Relaxed structures from a DFT study of these cases:
- (benzene)(1,3-cyclohexadiene)ruthenium adsorbed on a full inhibitor layer of (dimethylamino)trimethylsilane (bound by SiMe3(NMe2) + H* → SiC3H9* + C2H7N; 2.8 per nm²) on amorphous SiO2 with 4.1 OH per nm²
- the reaction O-H* + Ru(C6H6)(chd) → O-Ru(C6H6)(chd·H)* (Ru(C6H6)(chd) = (benzene)(1,3-cyclohexadiene)ruthenium) at a full inhibitor layer of (dimethylamino)trimethylsilane (bound by SiMe3(NMe2) + H* → SiC3H9* + C2H7N; 2.8 per nm²) on amorphous SiO2 with 4.1 OH per nm²
- the reaction Ru(C6H6)(chd) → Ru(C6H6)* + chd (Ru(C6H6)(chd) = (benzene)(1,3-cyclohexadiene)ruthenium) at a full inhibitor layer of (dimethylamino)trimethylsilane (bound by SiMe3(NMe2) + H* → SiC3H9* + C2H7N; 2.8 per nm²) on amorphous SiO2 with 4.1 OH per nm²
- (benzene)(1,3-cyclohexadiene)ruthenium adsorbed on a full inhibitor layer of (dimethylamino)trimethylsilane (bound by SiMe3(NMe2) + H* → SiC3H9* + C2H7N; 2.8 per nm²), less one molecule per cell, on amorphous SiO2 with 4.1 OH per nm²
- the reaction O-H* + Ru(C6H6)(chd) → O-Ru(C6H6)(chd·H)* (Ru(C6H6)(chd) = (benzene)(1,3-cyclohexadiene)ruthenium) at a full inhibitor layer of (dimethylamino)trimethylsilane (bound by SiMe3(NMe2) + H* → SiC3H9* + C2H7N; 2.8 per nm²), less one molecule per cell, on amorphous SiO2 with 4.1 OH per nm²
- the reaction Ru(C6H6)(chd) → Ru(C6H6)* + chd (Ru(C6H6)(chd) = (benzene)(1,3-cyclohexadiene)ruthenium) at a full inhibitor layer of (dimethylamino)trimethylsilane (bound by SiMe3(NMe2) + H* → SiC3H9* + C2H7N; 2.8 per nm²), less one molecule per cell, on amorphous SiO2 with 4.1 OH per nm²

They can include metastable forms and reference structures, such as a clean host or a free molecule. Learned potentials proposed many of the starting structures, and made any amorphous part.

A slab (C24H58O60RuSi33), relaxed in r2SCAN+rVV10 with the first 34 atoms held:
176
Lattice="12.0481 0 0 -0.1842 12.0409 0 0 0 30" pbc="T T F"
H 6.495 8.504 6
H 1.397 2.37 6.221
H 5.891 4.253 6.189
H 11.44 11.547 6.236
O 0.269 11.591 6.618
O 0.771 2.226 6.933
O 8.161 3.645 7.092
H 10.633 4.226 7.212
Si 6.606 3.958 7.436
Si 6.571 8.685 7.449
Si 0.771 0.764 7.654
O 7.192 10.182 7.744
H 2.94 4.14 7.884
Si 9.444 3.98 8.027
O 5.941 2.668 8.148
O 7.549 7.546 8.092
O 5.076 8.57 8.086
O 2.237 0.405 8.21
O 6.488 5.182 8.481
O 9.145 0.083 8.704
O 11.695 0.874 8.784
O 9.067 5.368 8.81
O 3.884 10.753 8.875
O 9.703 2.679 8.951
Si 7.654 6.183 8.968
Si 7.948 10.878 9.001
Si 3.326 0.06 9.346
Si 10.2 1.178 9.301
Si 4.285 9.267 9.312
O 8.806 9.659 9.647
O 2.968 8.441 9.835
O 6.863 11.426 10.101
O 5.329 9.28 10.562
O 2.308 11.819 10.685
Si 3.003 4.321 9.326
O 3.002 5.914 9.47
Si 5.345 2.523 9.648
O 4.465 1.167 9.661
O 4.362 3.749 9.986
O 1.778 3.652 10.146
O 7.388 6.416 10.565
Si 2.838 7.032 10.596
O 6.549 2.645 10.723
O 10.33 1.112 10.912
Si 9.212 9.491 11.216
O 1.398 6.791 11.323
O 10.672 10.106 11.458
O 11.748 3.289 11.567
O 4.133 7.032 11.59
O 9.047 3.196 11.717
Si 1.315 3.36 11.671
Si 7.121 11.484 11.698
O 9.037 7.985 11.76
Si 10.455 2.392 11.917
Si 7.599 2.489 11.935
Si 4.985 8.397 11.911
Si 7.718 7.054 12.027
Si 1.996 0.351 12.107
O 7.862 0.897 12.093
O 8.218 10.396 12.097
O 2.024 1.981 12.178
O 0.275 11.991 12.326
O 6.426 7.967 12.504
O 1.726 4.602 12.667
O 5.877 11.129 12.663
Si 1.173 6.138 12.808
O 3.971 9.253 12.838
Si 11.373 10.767 12.756
O 0.297 9.554 13.217
O 2.731 11.658 13.221
O 8.016 6.055 13.261
O 10.68 1.93 13.442
O 7.052 2.972 13.375
O 11.76 6.058 13.527
O 1.895 7.281 13.734
O 10.302 11.393 13.836
H 4.119 2.292 13.944
Si 3.361 10.319 13.888
H 4.9 4.959 14.234
Si 1.11 8.629 14.259
Si 5.932 11.299 14.289
O 6.141 0.818 14.547
Si 10.161 0.833 14.509
Si 7.179 2.033 14.705
H 7.137 8.262 14.666
O 2.278 9.575 14.827
O 8.64 1.325 14.857
Si 8.227 6.288 14.906
O 4.537 10.757 14.885
C 3.784 2.335 14.981
H 2.818 2.849 14.972
Si 11.356 6.626 15.026
O 7.141 10.532 15.021
O 9.784 6.797 15.064
H 3.638 1.31 15.325
C 4.744 5.05 15.315
O 7.259 7.556 15.311
O -0.034 8.115 15.269
H 3.708 5.377 15.453
H 5.418 5.825 15.661
O 10.931 0.886 15.905
O 6.547 2.83 15.946
O 7.994 5.099 15.909
Si 4.955 3.341 16.026
H 1.43 11.356 16.126
O 0 5.781 16.239
H 9.19 8.698 16.404
H 9.781 10.351 16.401
H 2.846 7.179 16.46
H 1.743 2.107 16.604
H 0.141 10.31 16.723
Si 7.395 10.44 16.675
H 9.049 3.268 16.825
H 5.378 8.947 16.854
C 9.069 9.669 16.877
C 0.731 11.202 16.948
H 1.931 8.592 16.987
H 0.377 3.074 17.147
H 8.539 0.653 17.228
Si 11.909 0.66 17.211
H 5.74 7.104 17.165
C 2.194 7.569 17.245
H 6.771 0.646 17.259
C 0.938 2.159 17.338
C 5.84 9.738 17.44
C 7.665 0.062 17.484
H 5.121 10.56 17.482
Si 0.712 6.491 17.592
H 6.191 5.469 17.663
C 4.537 3.068 17.824
H 1.325 10.989 17.842
C 9.044 3.418 17.897
H 10.843 4.583 17.91
H 7.934 7.924 17.883
H 9.347 9.594 17.931
H 4.678 2.001 18.032
H 11.32 8.454 17.961
H 3.502 3.302 18.064
Ru 7.783 5.168 18.065
C 6.119 6.664 18.079
H 2.237 4.688 18.22
H 2.787 7.614 18.162
H 1.394 2.233 18.327
H 7.198 2.367 18.29
H 10.49 6.978 18.447
H 5.192 3.621 18.497
C 10.113 4.088 18.534
C 7.431 7.162 18.452
C 11.452 7.494 18.461
H 6.001 9.388 18.461
H 7.495 11.94 18.567
C 8.047 2.853 18.74
C 1.39 5.167 18.71
H 10.157 11.533 18.74
C 10.913 0.42 18.763
H 4.201 6.004 18.803
H 10.223 1.238 18.962
H 0.708 4.383 19.022
C 5.1 6.475 19.201
H 11.726 7.689 19.502
H 11.607 0.362 19.607
H 1.774 5.666 19.606
C 7.981 6.546 19.62
H 4.812 7.469 19.554
C 10.298 3.986 19.911
H 8.984 6.781 19.953
C 8.311 2.656 20.103
C 7.205 5.493 20.159
H 5.256 4.634 20.338
C 5.709 5.629 20.322
H 11.139 4.486 20.377
H 7.609 2.086 20.7
C 9.441 3.202 20.686
H 7.69 4.883 20.912
H 5.492 6.073 21.301
H 9.643 3.054 21.74

A slab (C12H44O60Si33), relaxed in r2SCAN+rVV10 with the first 34 atoms held:
149
Lattice="12.0481 0 0 -0.1842 12.0409 0 0 0 27.5" pbc="T T F"
H 6.495 8.504 6
H 1.397 2.37 6.221
H 5.891 4.253 6.189
H 11.44 11.547 6.235
O 0.269 11.591 6.618
O 0.771 2.226 6.933
O 8.161 3.645 7.092
H 10.633 4.226 7.212
Si 6.606 3.958 7.436
Si 6.571 8.685 7.449
Si 0.771 0.764 7.654
O 7.192 10.182 7.743
H 2.94 4.14 7.884
Si 9.444 3.98 8.027
O 5.941 2.668 8.148
O 7.549 7.546 8.092
O 5.076 8.57 8.086
O 2.237 0.405 8.21
O 6.488 5.182 8.481
O 9.145 0.083 8.704
O 11.695 0.874 8.784
O 9.067 5.368 8.81
O 3.884 10.753 8.875
O 9.703 2.679 8.951
Si 7.654 6.183 8.968
Si 7.948 10.878 9
Si 3.326 0.06 9.347
Si 10.2 1.178 9.301
Si 4.285 9.267 9.312
O 8.806 9.659 9.647
O 2.968 8.441 9.835
O 6.863 11.426 10.101
O 5.329 9.28 10.562
O 2.308 11.819 10.685
Si 3.005 4.3 9.327
O 3.001 5.895 9.465
O 4.467 1.166 9.662
Si 5.352 2.521 9.654
O 4.373 3.75 9.987
O 1.798 3.587 10.142
O 7.298 6.455 10.515
Si 2.839 7.022 10.581
O 6.542 2.648 10.748
O 10.333 1.102 10.909
Si 9.212 9.498 11.218
O 1.396 6.772 11.289
O 10.683 10.043 11.54
O 11.748 3.261 11.558
O 4.133 7.032 11.579
O 9.043 3.196 11.739
Si 1.316 3.308 11.666
O 9.019 7.977 11.699
Si 7.11 11.49 11.718
Si 10.448 2.377 11.918
Si 7.688 7.085 11.937
Si 4.981 8.392 11.909
Si 7.598 2.479 11.957
Si 2.001 0.286 12.134
O 7.894 0.895 12.068
O 8.197 10.381 12.097
O 1.994 1.922 12.212
O 0.305 11.863 12.382
O 6.421 7.961 12.52
O 1.733 4.564 12.634
Si 1.176 6.097 12.762
O 5.905 11.238 12.772
O 4.018 9.251 12.869
Si 11.382 10.672 12.859
O 8.017 5.971 13.041
O 2.733 11.589 13.255
O 10.673 1.896 13.432
O 7.05 2.906 13.421
O 11.741 6.045 13.424
O 0.22 9.437 13.426
O 1.931 7.197 13.7
O 10.329 11.359 13.909
Si 3.373 10.263 13.951
Si 1.145 8.48 14.36
Si 5.916 11.359 14.415
Si 10.174 0.813 14.523
H 4.175 3.469 14.606
Si 8.348 6.189 14.624
H 5.115 4.964 14.693
O 6.041 0.888 14.781
O 8.617 1.181 14.818
Si 7.216 1.99 14.765
H 1.524 2.148 14.755
O 9.729 7.039 14.756
H 6.675 7.652 14.759
Si 11.252 6.535 14.921
O 2.339 9.427 14.874
O 4.526 10.745 14.955
O 7.125 10.596 15.137
C 4.522 4.257 15.28
O 7.119 7.001 15.313
H 1.05 11.355 15.306
O 8.648 4.824 15.393
O 0.12 7.809 15.415
H 3.638 4.789 15.642
H 0.69 3.388 15.688
H 7.959 4.21 15.704
C 1.279 2.473 15.771
O 10.915 0.999 15.93
O 6.95 2.943 16.048
O 11.423 5.372 16.009
H 9.457 8.91 16.168
H 2.222 2.715 16.262
H 10.001 10.571 16.408
C 1.016 11.542 16.378
Si 0.358 1.119 16.649
Si 5.519 3.577 16.694
Si 7.57 10.411 16.748
H 2.048 11.531 16.738
C 9.316 9.805 16.774
H 0.486 10.707 16.843
H 4.354 1.396 16.954
H 6.325 8.279 17.081
H 10.077 3.001 17.33
H 8.443 0.697 17.367
H 6.596 5.703 17.377
H 6.696 0.481 17.543
C 4.609 2.234 17.607
Si 11.149 5.242 17.647
C 6.372 9.25 17.572
H 5.366 9.678 17.585
C 7.48 12.035 17.663
H 9.439 7.027 17.823
H 9.603 9.57 17.802
H 8.936 4.232 17.854
C 6.046 4.905 17.879
H 3.68 2.638 18.02
C 9.951 3.859 17.993
H 1.307 4.139 18.01
H 11.054 7.683 18.11
H 5.165 5.357 18.343
H 1.389 5.886 18.254
C 10.406 6.824 18.29
H 5.197 1.855 18.445
C 0.777 4.996 18.428
C 0.157 1.362 18.482
H 6.677 9.086 18.61
H 6.669 4.498 18.679
H 7.606 11.829 18.731
H 11.927 2.367 18.788
H 11.453 0.668 18.866
H 1.107 1.115 18.967
H 10.039 3.51 19.025
H 10.238 6.745 19.368
H 0.7 4.852 19.509

A slab (C18H50O60RuSi33), relaxed in r2SCAN+rVV10 with the first 34 atoms held:
162
Lattice="12.0481 0 0 -0.1842 12.0409 0 0 0 30" pbc="T T F"
H 6.495 8.504 6
H 1.397 2.37 6.221
H 5.891 4.253 6.189
H 11.44 11.547 6.235
O 0.269 11.591 6.618
O 0.771 2.226 6.933
O 8.161 3.645 7.092
H 10.633 4.226 7.212
Si 6.606 3.958 7.436
Si 6.571 8.685 7.449
Si 0.771 0.764 7.654
O 7.192 10.182 7.744
H 2.94 4.14 7.884
Si 9.444 3.98 8.027
O 5.941 2.668 8.148
O 7.549 7.546 8.092
O 5.076 8.57 8.086
O 2.237 0.405 8.21
O 6.488 5.182 8.481
O 9.145 0.083 8.704
O 11.695 0.874 8.784
O 9.067 5.368 8.81
O 3.884 10.753 8.875
O 9.703 2.679 8.951
Si 7.654 6.183 8.968
Si 7.948 10.878 9.001
Si 3.326 0.06 9.346
Si 10.2 1.178 9.301
Si 4.285 9.267 9.312
O 8.806 9.659 9.647
O 2.968 8.441 9.835
O 6.863 11.426 10.101
O 5.329 9.28 10.562
O 2.308 11.819 10.685
Si 2.993 4.305 9.327
O 2.963 5.899 9.475
O 4.46 1.17 9.66
Si 5.345 2.526 9.654
O 4.364 3.757 9.979
O 1.785 3.594 10.142
O 7.301 6.483 10.505
Si 2.831 7.028 10.591
O 6.52 2.64 10.761
O 10.333 1.112 10.906
Si 9.208 9.503 11.223
O 1.398 6.802 11.334
O 11.725 3.293 11.547
O 4.137 7.02 11.573
O 10.672 10.069 11.557
O 9.005 3.191 11.73
Si 1.293 3.327 11.664
O 9.032 7.981 11.719
Si 7.096 11.486 11.72
Si 10.425 2.4 11.903
Si 7.7 7.082 11.94
Si 4.999 8.371 11.901
Si 7.568 2.467 11.979
Si 2.013 0.312 12.126
O 7.885 0.885 12.07
O 8.18 10.374 12.098
O 1.981 1.944 12.208
O 0.33 11.868 12.394
O 6.427 7.935 12.524
O 1.72 4.577 12.642
Si 1.181 6.111 12.801
O 4.004 9.242 12.831
O 5.888 11.229 12.779
Si 11.386 10.697 12.868
O 8.048 5.901 12.96
O 2.792 11.631 13.231
O 10.68 1.9 13.4
O 6.999 2.871 13.438
O 0.234 9.455 13.416
O 11.754 6.042 13.492
O 1.922 7.219 13.749
Si 3.408 10.286 13.887
O 10.358 11.385 13.937
Si 1.127 8.505 14.375
Si 5.965 11.337 14.425
Si 10.183 0.852 14.517
Si 8.547 5.698 14.481
O 9.221 4.228 14.588
O 6.078 0.847 14.819
O 8.625 1.167 14.822
Si 7.227 2.003 14.813
O 2.335 9.495 14.849
H 1.582 2.378 14.856
H 4.091 3.48 14.862
H 5.065 4.948 14.905
O 9.668 6.842 14.851
Si 11.254 6.534 14.983
O 4.556 10.679 14.966
O 7.199 10.545 15.059
H 1.18 11.668 15.129
H 9.818 4.064 15.325
O 0.056 7.87 15.415
C 4.506 4.247 15.523
O 7.3 5.802 15.501
H 6.734 6.579 15.488
O 10.941 1.161 15.893
C 1.326 2.634 15.889
H 0.778 3.575 15.867
H 3.662 4.784 15.967
H 10.021 9.542 15.988
O 6.977 2.892 16.118
O 11.488 5.422 16.125
C 1.041 11.69 16.21
H 2.267 2.798 16.416
H 0.447 10.82 16.495
Si 0.376 1.224 16.635
H 7.801 7.826 16.608
Si 7.727 10.247 16.622
H 6.099 8.374 16.715
Ru 3.519 9.251 16.747
C 9.576 10.193 16.743
H 10.049 11.17 16.692
H 2.024 11.58 16.682
Si 5.582 3.473 16.838
H 4.352 1.294 16.932
C 7.126 8.552 17.061
H 9.987 3.054 17.337
H 8.808 4.363 17.417
H 7.643 0.517 17.482
H 2.476 6.802 17.524
C 4.661 2.062 17.645
H 0.876 8.765 17.563
H 9.812 9.766 17.724
H 5.961 11.63 17.671
C 7.05 11.576 17.733
C 9.743 3.991 17.845
Si 11.084 5.279 17.751
H 9.553 7.229 17.789
H 6.598 5.522 17.852
C 2.765 7.766 17.928
C 1.861 8.895 18.003
H 3.763 2.448 18.139
H 7.143 8.377 18.139
H 1.15 4.044 18.24
C 6.065 4.639 18.205
H 4.891 7.32 18.276
H 11.173 7.685 18.34
C 4.1 8.057 18.328
H 5.269 1.583 18.415
C 10.416 6.899 18.37
C 0.092 1.313 18.47
C 0.558 4.826 18.716
H 5.165 4.966 18.734
C 4.332 9.423 18.727
H 11.572 0.433 18.784
H 11.599 2.197 18.801
H 7.31 11.364 18.774
H 9.535 3.743 18.89
H 6.698 4.123 18.932
H 1.194 5.702 18.856
H 5.362 9.71 18.912
H 1.052 1.285 18.994
C 2.015 9.892 19.061
H 10.092 6.791 19.408
C 3.285 10.171 19.419
H 1.154 10.383 19.503
H 0.274 4.469 19.71
H 3.533 10.907 20.177

A slab (C21H50O60RuSi32), relaxed in r2SCAN+rVV10 with the first 34 atoms held:
164
Lattice="12.0481 0 0 -0.1842 12.0409 0 0 0 30" pbc="T T F"
H 6.495 8.504 6
H 1.397 2.37 6.221
H 5.891 4.253 6.189
H 11.44 11.547 6.236
O 0.269 11.591 6.618
O 0.771 2.226 6.933
O 8.161 3.645 7.092
H 10.633 4.226 7.212
Si 6.606 3.958 7.436
Si 6.571 8.685 7.449
Si 0.771 0.764 7.654
O 7.192 10.182 7.744
H 2.94 4.14 7.884
Si 9.444 3.98 8.027
O 5.941 2.668 8.148
O 7.549 7.546 8.092
O 5.076 8.57 8.086
O 2.237 0.405 8.21
O 6.488 5.182 8.481
O 9.145 0.083 8.704
O 11.695 0.874 8.784
O 9.067 5.368 8.81
O 3.884 10.753 8.875
O 9.703 2.679 8.951
Si 7.654 6.183 8.968
Si 7.948 10.878 9.001
Si 3.326 0.06 9.346
Si 10.2 1.178 9.301
Si 4.285 9.267 9.312
O 8.806 9.659 9.647
O 2.968 8.441 9.835
O 6.863 11.426 10.101
O 5.329 9.28 10.562
O 2.308 11.819 10.685
Si 3.01 4.302 9.33
O 3.018 5.897 9.471
O 4.471 1.163 9.662
Si 5.358 2.517 9.66
O 4.376 3.744 9.988
O 1.797 3.608 10.153
O 7.281 6.457 10.512
Si 2.854 7.026 10.583
O 6.536 2.636 10.776
O 10.335 1.09 10.906
Si 9.222 9.472 11.205
O 1.415 6.798 11.296
O 10.707 10.002 11.473
O 11.737 3.267 11.559
O 4.14 7.041 11.589
O 9.046 3.173 11.747
Si 1.305 3.324 11.673
O 9.009 7.955 11.698
Si 7.12 11.461 11.72
Si 10.455 2.359 11.918
Si 7.662 7.085 11.937
Si 4.969 8.413 11.921
Si 7.606 2.451 11.975
Si 2.002 0.302 12.131
O 7.896 0.867 12.076
O 8.222 10.366 12.089
O 1.978 1.936 12.212
O 0.314 11.842 12.352
O 6.413 7.983 12.526
O 1.702 4.585 12.647
Si 1.175 6.13 12.763
Si 11.409 10.625 12.79
O 5.933 11.178 12.791
O 3.979 9.259 12.874
O 7.952 5.954 13.042
O 0.25 9.385 13.33
O 2.75 11.634 13.257
O 10.701 1.851 13.42
O 11.712 6.138 13.355
O 7.114 2.847 13.469
O 1.943 7.196 13.739
O 10.331 11.27 13.832
Si 3.353 10.295 13.955
Si 1.141 8.497 14.351
Si 5.95 11.281 14.437
Si 10.268 0.712 14.489
Si 8.303 6.199 14.614
H 4.488 3.553 14.661
O 9.661 7.088 14.678
O 6.142 0.807 14.812
Si 7.319 1.902 14.791
O 8.725 1.096 14.853
Si 11.192 6.609 14.85
H 6.663 7.681 14.853
O 2.27 9.517 14.883
H 0.577 3.344 14.969
H 5.253 5.112 15.002
O 4.526 10.727 14.96
O 7.122 10.463 15.164
O 7.068 6.956 15.342
O 8.676 4.846 15.402
O 0.075 7.843 15.379
H 1.843 2.204 15.456
C 4.716 4.274 15.452
H 8.016 4.181 15.691
O 11.164 0.782 15.811
C 1.05 2.862 15.826
H 3.764 4.649 15.833
O 11.332 5.432 15.944
H 10.534 4.888 16.021
O 7.102 2.853 16.08
H 9.491 8.876 16.104
H 1.513 3.648 16.428
H 2.071 6.314 16.444
H 10.039 10.489 16.568
Si 11.889 1.876 16.837
Si 5.692 3.46 16.81
C 9.334 9.69 16.808
Si 7.583 10.292 16.778
H 4.441 1.31 16.869
H 9.767 3.205 16.917
H 4.401 6.962 17.122
H 0.451 9.561 17.213
H 2.927 10.262 17.232
H 8.355 0.623 17.323
H 6.549 8.088 17.303
H 5.362 9.396 17.431
C 2.342 6.364 17.491
H 6.645 0.297 17.642
C 4.671 2.109 17.577
C 10.522 2.871 17.63
C 6.404 9.121 17.618
H 6.763 5.524 17.684
C 7.465 11.916 17.684
H 1.624 0.443 17.806
H 9.583 9.326 17.809
H 3.72 2.551 17.894
C 3.658 6.721 17.873
C 6.374 4.596 18.109
C 1.012 9.672 18.134
C 2.382 10.064 18.148
C 0.736 0.958 18.173
H 10.913 3.747 18.152
H 0.362 5.825 18.176
H 10.005 2.249 18.366
H 5.136 1.67 18.461
C 1.372 6.062 18.481
H 0.098 0.21 18.649
H 7.192 4.09 18.63
H 6.565 9.172 18.699
H 7.693 11.726 18.738
H 5.612 4.854 18.844
H 1.055 1.664 18.946
Ru 2.202 8.085 18.893
C 3.975 6.85 19.244
H 11.574 8.811 19.418
C 0.498 9.303 19.418
C 2.977 10.032 19.449
H 4.954 7.209 19.533
H 4.06 10.142 19.484
C 1.717 6.138 19.855
C 3.013 6.531 20.25
H 0.961 5.954 20.608
C 0.783 10.144 20.645
C 2.237 10.629 20.631
H 2.281 11.725 20.578
H 0.088 10.994 20.696
H 3.264 6.626 21.297
H 0.59 9.542 21.537
H 2.747 10.345 21.555

A slab (C21H50O60RuSi32), relaxed in r2SCAN+rVV10 with the first 34 atoms held:
164
Lattice="12.0481 0 0 -0.1842 12.0409 0 0 0 30" pbc="T T F"
H 6.495 8.504 6
H 1.397 2.37 6.221
H 5.891 4.253 6.189
H 11.44 11.547 6.236
O 0.269 11.591 6.618
O 0.771 2.226 6.933
O 8.161 3.645 7.092
H 10.633 4.226 7.212
Si 6.606 3.958 7.436
Si 6.571 8.685 7.449
Si 0.771 0.764 7.654
O 7.192 10.182 7.744
H 2.94 4.14 7.884
Si 9.444 3.98 8.027
O 5.941 2.668 8.148
O 7.549 7.546 8.092
O 5.076 8.57 8.086
O 2.237 0.405 8.21
O 6.488 5.182 8.481
O 9.145 0.083 8.704
O 11.695 0.874 8.784
O 9.067 5.368 8.81
O 3.884 10.753 8.875
O 9.703 2.679 8.951
Si 7.654 6.183 8.968
Si 7.948 10.878 9.001
Si 3.326 0.06 9.346
Si 10.2 1.178 9.301
Si 4.285 9.267 9.312
O 8.806 9.659 9.647
O 2.968 8.441 9.835
O 6.863 11.426 10.101
O 5.329 9.28 10.562
O 2.308 11.819 10.685
Si 3.011 4.303 9.331
O 3.02 5.898 9.471
O 4.471 1.163 9.662
Si 5.358 2.517 9.659
O 4.376 3.744 9.988
O 1.799 3.611 10.157
O 7.284 6.454 10.514
Si 2.855 7.026 10.584
O 6.54 2.639 10.772
O 10.338 1.091 10.905
Si 9.222 9.472 11.205
O 1.417 6.796 11.3
O 10.711 9.994 11.468
O 11.74 3.268 11.563
O 4.139 7.043 11.591
O 9.051 3.176 11.744
Si 1.307 3.326 11.677
O 9.009 7.956 11.699
Si 7.122 11.465 11.719
Si 10.458 2.359 11.919
Si 7.664 7.084 11.94
Si 4.97 8.414 11.922
Si 7.609 2.456 11.97
Si 2.001 0.301 12.13
O 7.9 0.871 12.071
O 8.223 10.368 12.088
O 1.979 1.935 12.213
O 0.312 11.842 12.349
O 6.413 7.98 12.528
O 1.707 4.584 12.653
Si 1.182 6.13 12.768
Si 11.411 10.62 12.784
O 5.931 11.19 12.786
O 3.984 9.262 12.879
O 7.961 5.958 13.05
O 0.259 9.388 13.33
O 2.745 11.632 13.259
O 10.702 1.845 13.419
O 11.722 6.141 13.368
O 7.115 2.855 13.462
O 1.951 7.2 13.74
O 10.323 11.262 13.816
Si 3.356 10.298 13.959
Si 1.149 8.5 14.353
Si 5.947 11.299 14.431
Si 10.258 0.701 14.476
Si 8.321 6.2 14.621
H 4.426 3.494 14.699
O 9.677 7.091 14.689
O 6.132 0.825 14.806
O 8.717 1.092 14.837
Si 7.319 1.91 14.783
H 6.663 7.66 14.843
H 5.303 5.021 14.871
Si 11.207 6.614 14.865
O 2.278 9.517 14.892
H 0.586 3.339 15.023
O 4.528 10.739 14.959
O 7.123 10.485 15.156
H 1.819 2.119 15.381
C 4.735 4.262 15.414
O 8.704 4.846 15.404
O 7.088 6.96 15.352
O 0.09 7.85 15.389
H 8.05 4.175 15.692
O 11.146 0.752 15.803
C 1.077 2.788 15.827
H 3.828 4.732 15.799
H 10.557 4.893 16.035
O 11.355 5.437 15.96
O 7.121 2.862 16.075
H 9.354 8.681 16.344
H 1.609 3.517 16.444
H 1.975 6.2 16.451
H 10.008 10.316 16.464
Si 11.92 1.797 16.839
Si 5.722 3.505 16.795
Si 7.549 10.315 16.779
H 4.466 1.362 16.945
C 9.261 9.629 16.869
H 9.839 3.171 16.986
H 4.153 7.308 17.031
H 1.123 9.672 17.188
H 8.451 0.606 17.324
H 6.366 8.18 17.256
C 2.34 6.191 17.47
H 5.282 9.57 17.451
H 1.6 0.224 17.64
H 6.713 0.402 17.578
C 4.716 2.18 17.625
H 6.77 5.613 17.586
C 6.302 9.209 17.608
C 10.591 2.799 17.686
C 7.499 11.953 17.665
C 3.558 6.837 17.804
H 9.514 9.461 17.919
H 3.776 2.634 17.955
C 6.418 4.686 18.043
C 0.782 0.785 18.095
H 11.42 8.121 18.114
H 10.998 3.651 18.234
H 0.561 5.251 18.228
C 1.05 9.445 18.244
H 10.063 2.167 18.405
H 5.206 1.766 18.508
C 1.536 5.638 18.492
H 0.128 0.064 18.591
H 7.264 4.212 18.551
H 6.488 9.21 18.686
H 7.671 11.761 18.729
H 5.673 4.942 18.796
C 0.036 8.614 18.82
H 2.941 10.392 18.841
H 1.214 1.43 18.866
C 4.018 6.828 19.148
Ru 1.984 7.725 19.063
C 2.062 9.844 19.163
H 4.948 7.317 19.406
C 1.965 5.652 19.847
H 10.726 9.797 20.004
C 11.462 8.992 20.149
C 3.215 6.249 20.159
H 10.904 8.137 20.539
C 1.87 9.339 20.491
H 1.344 5.234 20.627
C 0.502 9.426 21.141
H 3.534 6.312 21.192
H 2.709 9.458 21.174
H 0.323 10.45 21.495
H 0.487 8.788 22.028
